Relaxed surfaces of ZnBiMg (P-3m1)

Miller indices refer to the conventional cell with roughly a = 4.6 Å, c = 8.2 Å. A slab's termination, or an adsorbate's site, needn't be the most stable one. Unless it was free, the lattice is the bulk crystal's, which may come from another functional.

A (01-11) slab (8 Bi, 8 Mg and 8 Zn atoms), relaxed in r2SCAN+rVV10:
24
Lattice="4.6911 0 0 -2.3455 9.5264 0 0 0 27.4967" pbc="T T F"
Mg 2.347 5.422 7.493
Bi 0.002 6.972 7.921
Bi 2.348 2.692 8.279
Zn 0.002 1.18 8.389
Zn 2.347 8.397 8.818
Mg 0.002 4.234 9.345
Mg 0.001 7.098 10.9
Zn 2.347 2.922 11.172
Bi 2.346 8.722 11.688
Bi 0.002 4.353 12.244
Zn 2.348 0.844 12.321
Mg 2.347 5.988 12.881
Mg 2.344 8.735 14.616
Zn -0.002 4.354 15.176
Bi 2.343 0.845 15.253
Bi 2.345 6.001 15.808
Zn -0.001 2.276 16.325
Mg -0.001 7.626 16.597
Mg 2.344 0.964 18.152
Zn 2.344 6.327 18.678
Zn 2.343 4.017 19.108
Bi -0.002 2.506 19.218
Bi -0.002 7.752 19.576
Mg 2.344 9.302 20.004

A (0001) slab (4 Bi, 4 Mg and 4 Zn atoms), relaxed in r2SCAN+rVV10:
12
Lattice="4.6911 0 0 -2.3455 4.0626 0 0 0 29.3299" pbc="T T F"
Bi 0 2.708 8.461
Mg 2.346 1.354 9.662
Zn 0 0 10.208
Mg 0 2.708 11.453
Bi 2.346 1.354 12.816
Zn 0 0 13.443
Zn 0 0 15.887
Bi 0 2.708 16.514
Mg 2.346 1.354 17.877
Zn 0 0 19.122
Mg 0 2.708 19.668
Bi 2.346 1.354 20.869

A (10-12) slab (10 Bi, 10 Mg and 10 Zn atoms), relaxed in r2SCAN+rVV10 with the first 12 atoms held:
30
Lattice="4.6911 0 0 0 11.8434 0 0 0 28.9564" pbc="T T F"
Bi 2.346 0.002 11.963
Zn 2.346 4.342 12.333
Mg 0 6.873 12.859
Mg 2.346 9.147 13.141
Zn 0 11.678 13.667
Bi 0 4.175 14.037
Bi 0 9.058 14.919
Zn 0 1.555 15.289
Mg 2.346 4.086 15.815
Mg 0 6.36 16.097
Zn 2.346 8.891 16.623
Bi 2.346 1.388 16.993
Bi 0 10.459 7.863
Zn 0 5.667 8.557
Bi 0 2.945 8.708
Zn 0 8 8.778
Mg 2.346 4.651 9.536
Mg 2.346 9.926 9.501
Mg 0 0.342 10.157
Zn 2.346 2.436 10.824
Bi 2.346 7.152 11.038
Bi 2.346 6.081 17.918
Zn 2.346 10.798 18.132
Mg 0 1.048 18.799
Mg 2.346 8.582 19.421
Mg 2.346 3.307 19.456
Zn 0 5.233 20.179
Bi 0 10.289 20.249
Zn 0 7.567 20.399
Bi 0 2.774 21.094

A (10-13) slab (20 Bi, 20 Mg and 20 Zn atoms), relaxed in r2SCAN+rVV10:
60
Lattice="9.3821 0 0 -2.3455 14.9261 0 0 0 25.771" pbc="T T F"
Bi 0.004 1.167 7.714
Bi 4.678 1.175 7.716
Mg -0.915 11.472 8.039
Mg 5.587 11.5 8.021
Zn 0.004 3.761 8.278
Zn 4.671 3.771 8.271
Bi 0.064 8.717 8.442
Bi 4.623 8.731 8.421
Zn 4.744 6.04 8.94
Zn -0.075 6.027 8.951
Zn 2.34 1.166 9.188
Zn 7.032 1.154 9.163
Mg 7.026 8.089 9.903
Mg 2.351 8.046 10.028
Bi -0.012 13.141 10.283
Bi 4.687 13.154 10.278
Mg -0.004 0.243 10.58
Mg 4.683 0.275 10.599
Bi 2.34 5.164 10.762
Bi 7.021 5.192 10.778
Mg 0.033 10.286 10.944
Mg 4.649 10.3 10.921
Zn 7.012 2.308 11.324
Zn 2.374 2.279 11.367
Zn 2.338 12.558 11.841
Zn 7.027 12.557 11.872
Mg -0.006 4.797 12.433
Mg 4.677 4.763 12.439
Bi 2.353 9.724 12.648
Bi 7.02 9.717 12.584
Bi -0.01 1.886 13.068
Bi 4.708 1.892 13.129
Mg 2.33 6.814 13.283
Mg 7.036 6.845 13.274
Zn 2.345 13.981 13.847
Zn 7.025 13.981 13.878
Zn -0.032 9.327 14.353
Zn 4.714 9.308 14.387
Mg 2.313 1.323 14.771
Mg 7.078 1.312 14.796
Bi 4.69 6.421 14.933
Bi -0.012 6.447 14.955
Mg 7.033 11.337 15.114
Mg 2.337 11.368 15.133
Bi -0.003 13.394 15.43
Bi 4.68 13.386 15.448
Mg -0.002 3.567 15.688
Mg 4.702 3.521 15.811
Zn -0.004 10.444 16.532
Zn 4.687 10.464 16.547
Zn 2.411 5.582 16.765
Zn 6.957 5.578 16.78
Bi 2.287 2.891 17.273
Bi 7.108 2.886 17.293
Zn 7.022 7.847 17.442
Zn 2.349 7.85 17.432
Mg 3.239 0.124 17.68
Mg 6.12 0.131 17.694
Bi 2.336 10.443 18
Bi 7.039 10.442 17.999

A (0001) slab (12 Bi, 12 Mg and 12 Zn atoms), relaxed in r2SCAN+rVV10 with the first 18 atoms held:
36
Lattice="4.6911 0 0 2.3455 12.1877 0 0 0 31.6934" pbc="T T F"
Bi 2.346 1.354 12.435
Bi 4.691 5.417 12.435
Bi 2.346 9.479 12.435
Zn 0 0 13.483
Zn 2.346 4.063 13.483
Zn 4.691 8.125 13.483
Zn 0 0 15.847
Zn 2.346 4.063 15.847
Zn 4.691 8.125 15.847
Bi 4.691 2.708 16.895
Bi 2.346 6.771 16.895
Bi 4.691 10.834 16.895
Mg 2.346 1.354 18.05
Mg 4.691 5.417 18.05
Mg 2.346 9.479 18.05
Mg 4.691 2.708 19.897
Mg 2.346 6.771 19.897
Mg 4.691 10.834 19.897
Bi 4.692 10.884 8.065
Bi 4.694 2.641 8.184
Bi 2.344 6.653 8.19
Zn 4.69 8.15 8.391
Mg 2.348 1.611 9.399
Mg 2.346 9.469 9.41
Mg 4.69 5.222 9.479
Zn 4.693 0.03 9.596
Mg 4.692 10.913 11.145
Mg 4.692 2.642 11.227
Mg 2.345 6.77 11.253
Zn 2.345 12.17 19.245
Zn 4.691 8.181 19.395
Bi 2.343 9.432 21.127
Bi 2.348 1.306 21.172
Zn 2.345 4.004 21.217
Bi 4.694 5.526 21.238
Zn 2.369 3.981 23.801
